Relaxed structures from a DFT study of interstitial W in Ta2O5 (C2/c)

They can include metastable forms and reference structures, such as a clean host or a free molecule. Learned potentials proposed many of the starting structures, and made any amorphous part.

A periodic cell (O50Ta20W, charge +3, net moment 3 μB), relaxed in HSE06:
71
Lattice="6.4114 -7.3006 0.0282 -7.7548 -2.4335 5.341 -5.068 -7.3006 -5.3974" pbc="T T T"
Ta -0.811 -13.464 -4.085
Ta -3.61 -10.933 -3.984
O -5.41 -6.8 -4.035
Ta -3.608 -6.265 -3.881
O -1.792 -14.975 -3.361
O -1.785 -10.093 -3.364
O 2.089 -11.872 -2.837
O -4.277 -9.478 -2.85
O -0.785 -12.442 -2.561
O -7.191 -10.053 -2.586
O -0.81 -7.56 -2.56
O -3.275 -11.852 -2.054
O 3.117 -9.393 -1.965
O -3.302 -6.976 -2.013
Ta -7.821 -8.587 -1.483
Ta -4.124 -13.431 -1.399
Ta -1.43 -10.952 -1.423
O -6.075 -7.864 -1.358
Ta -1.423 -6.064 -1.425
O -6.059 -12.785 -1.281
O 0.347 -10.279 -1.308
Ta -4.306 -8.564 -1.254
O 0.337 -5.378 -1.302
Ta 2.125 -10.913 -1.157
Ta 2.099 -6.077 -1.178
O -2.484 -14.299 -0.724
O -8.869 -11.846 -0.738
O -2.458 -9.414 -0.69
O -2.459 -4.537 -0.685
O 3.981 -6.949 -0.648
O -4.959 -10.056 -0.156
O -4.959 -5.183 -0.19
O 1.463 -2.733 -0.166
O -4.97 -14.938 -0.139
O 1.481 -7.603 -0.128
O -1.573 -11.946 0.118
O -7.888 -9.491 0.108
O -1.454 -7.038 0.131
O -7.798 -14.289 0.164
O -1.446 -2.184 0.152
O -10.393 -10.143 0.623
W -6.025 -13.413 0.701
O -4.088 -12.601 0.717
O -3.956 -7.679 0.665
O 2.498 -5.213 0.69
O -3.955 -2.822 0.658
Ta -8.598 -10.942 1.227
Ta -2.085 -8.519 1.229
Ta -2.049 -3.7 1.231
O -0.336 -9.267 1.316
O -6.773 -6.824 1.305
Ta -8.532 -6.135 1.257
O -6.791 -11.648 1.371
Ta 1.426 -8.597 1.423
Ta -5.002 -6.149 1.359
O -0.307 -4.389 1.367
Ta -4.911 -10.823 1.506
O -3.132 -10.081 2.011
O -9.58 -7.67 1.976
O -3.12 -5.24 1.984
O -5.678 -9.416 2.541
O 0.749 -7.06 2.474
O -5.629 -4.643 2.478
O -2.108 -7.594 2.812
O -8.558 -5.147 2.784
O -4.635 -2.121 3.322
O -4.612 -6.976 3.356
Ta -2.869 -6.074 3.813
Ta -2.765 -10.945 3.966
O -0.997 -10.282 4.02
Ta -5.639 -3.683 4.023

A periodic cell (O50Ta20W, charge +3, atomic moments summing to 0.9 μB), relaxed in r2SCAN:
71
Lattice="6.4114 -7.3006 0.0282 -7.7548 -2.4335 5.341 -5.068 -7.3006 -5.3974" pbc="T T T"
Ta -0.69 -13.391 -4.088
O -5.348 -6.826 -4.059
Ta -3.594 -6.108 -4
Ta -3.666 -10.915 -3.926
O -1.774 -14.95 -3.422
O -1.796 -10.119 -3.361
O 2.279 -11.906 -2.828
O -4.312 -9.451 -2.833
O -0.728 -12.456 -2.515
O -7.181 -10.03 -2.549
O -0.837 -7.685 -2.435
O -3.271 -11.836 -2.011
O 3.105 -9.372 -1.989
O -3.265 -6.951 -1.975
Ta -7.862 -8.432 -1.608
Ta -1.435 -10.877 -1.507
Ta -4.292 -13.407 -1.365
O -6.071 -12.686 -1.397
O 0.351 -10.223 -1.389
O -6.083 -7.781 -1.396
O 0.328 -5.477 -1.397
Ta 2.106 -10.932 -1.254
Ta -1.585 -6.134 -1.253
Ta -4.327 -8.515 -1.229
Ta 2.197 -6.018 -1.048
O -8.857 -11.835 -0.765
O -2.445 -14.228 -0.741
O -2.457 -9.389 -0.681
O 3.954 -6.958 -0.659
O -2.465 -4.53 -0.656
O -4.933 -14.889 -0.191
O 1.437 -7.631 -0.179
O -4.98 -5.164 -0.187
O -4.978 -10.017 -0.135
O 1.459 -2.706 -0.126
O -7.866 -14.328 0.133
O -1.366 -11.833 0.148
O -7.783 -9.394 0.073
O -1.454 -2.175 0.165
O -1.431 -7.031 0.298
O -10.314 -10.087 0.628
O -3.95 -12.56 0.653
O -3.964 -7.667 0.68
O 2.449 -5.227 0.722
O -3.959 -2.822 0.655
Ta -8.52 -11.023 1.121
Ta -8.529 -5.924 1.119
O -6.742 -11.745 1.287
O -0.364 -9.309 1.332
Ta -2.144 -8.613 1.303
O -6.785 -6.942 1.266
O -0.339 -4.398 1.326
Ta -2.103 -3.669 1.272
Ta -4.967 -11.064 1.393
Ta 1.394 -8.598 1.391
Ta -4.93 -6.071 1.404
O -9.305 -7.767 1.873
O -3.2 -10.112 2.01
W -7.473 -8.752 1.984
O -3.161 -5.254 1.977
O -5.748 -9.462 2.487
O 0.767 -7.065 2.48
O -5.702 -4.644 2.509
O -8.562 -5.156 2.789
O -2.135 -7.635 2.866
O -4.649 -6.996 3.347
O -4.624 -2.105 3.323
Ta -2.759 -6.101 3.925
Ta -2.786 -10.965 3.96
O -1.016 -10.253 4.025
Ta -5.65 -3.645 4.07

A periodic cell (O50Ta20W, charge +1, atomic moments summing to 0.9 μB), relaxed in r2SCAN:
71
Lattice="6.4114 -7.3006 0.0282 -7.7548 -2.4335 5.341 -5.068 -7.3006 -5.3974" pbc="T T T"
Ta -0.798 -13.417 -4.079
Ta -3.611 -10.937 -3.973
O -5.404 -6.782 -4.017
Ta -3.615 -6.168 -3.885
O -1.776 -14.952 -3.361
O -1.785 -10.068 -3.356
O 2.08 -11.775 -2.887
O -4.278 -9.433 -2.862
O -7.161 -10.014 -2.56
O -0.764 -12.428 -2.518
O -0.795 -7.545 -2.505
O -3.253 -11.77 -2.022
O 3.134 -9.373 -1.96
O -3.298 -6.927 -1.999
Ta -7.82 -8.528 -1.451
O -6.029 -12.626 -1.439
Ta -1.421 -10.923 -1.404
Ta -1.416 -6.04 -1.387
Ta -4.134 -13.359 -1.317
O 0.355 -10.206 -1.306
Ta -4.285 -8.527 -1.252
O -6.056 -7.81 -1.348
O 0.343 -5.333 -1.305
Ta 2.124 -10.882 -1.155
Ta 2.13 -6.053 -1.248
O -2.398 -14.249 -0.712
O -8.878 -11.788 -0.736
O -2.439 -9.372 -0.683
O -2.457 -4.5 -0.692
O 3.984 -6.909 -0.644
O -4.928 -14.951 -0.199
O -4.954 -10.045 -0.191
O -4.95 -5.16 -0.198
O 1.462 -2.701 -0.16
O 1.47 -7.56 -0.126
O -7.87 -9.44 0.147
O -7.781 -14.259 0.22
O -1.482 -11.898 0.166
O -1.445 -7.01 0.175
O -1.446 -2.144 0.154
W -5.942 -13.298 0.588
O -10.413 -10.104 0.649
O -3.924 -12.615 0.74
O -3.945 -7.66 0.683
O 2.499 -5.189 0.716
O -3.952 -2.785 0.675
Ta -8.635 -10.898 1.255
O -0.337 -9.258 1.346
Ta -2.1 -8.524 1.29
O -6.711 -6.84 1.325
Ta -8.472 -6.12 1.279
Ta -2.068 -3.66 1.256
O -6.869 -11.658 1.37
Ta -4.957 -10.931 1.433
Ta 1.422 -8.517 1.447
Ta -4.945 -6.112 1.397
O -0.31 -4.372 1.35
O -3.12 -10.076 2.006
O -9.552 -7.643 1.979
O -3.126 -5.199 1.979
O -5.686 -9.446 2.539
O 0.753 -7.039 2.513
O -5.649 -4.587 2.474
O -8.497 -5.136 2.83
O -2.104 -7.561 2.864
O -4.614 -6.934 3.363
O -4.613 -2.086 3.36
Ta -2.775 -10.913 3.945
Ta -2.794 -6.006 3.908
O -1.004 -10.215 4.035
Ta -5.644 -3.639 4.039
